Relaxed surfaces of AgAsTeO6 (P-31c)

Miller indices refer to the conventional cell with roughly a = 5.1 Å, c = 10.8 Å. A slab's termination, or an adsorbate's site, needn't be the most stable one. Unless it was free, the lattice is the bulk crystal's, which may come from another functional.

A (0001) slab (2 Ag, 2 As, 12 O and 2 Te atoms), relaxed in r2SCAN with the first 6 atoms held:
18
Lattice="5.0226 0 0 -2.5113 4.3497 0 0 0 23.4111" pbc="T T F"
Ag 0 0 10.908
O -0.899 1.674 12.503
O 1.511 2.734 12.503
O -0.612 4.291 12.503
Te 2.511 1.45 13.56
As 0 2.9 13.56
O 1.877 0.068 7.524
O 4.026 1.592 7.524
O 1.632 2.69 7.524
As 2.511 1.45 8.514
Te 0 2.9 8.502
O 3.091 0.049 9.635
O 1.008 1.648 9.635
O 3.435 2.652 9.635
O 0.928 1.721 14.679
O -1.485 2.685 14.679
O 0.556 4.293 14.679
Ag 0 0 15.863
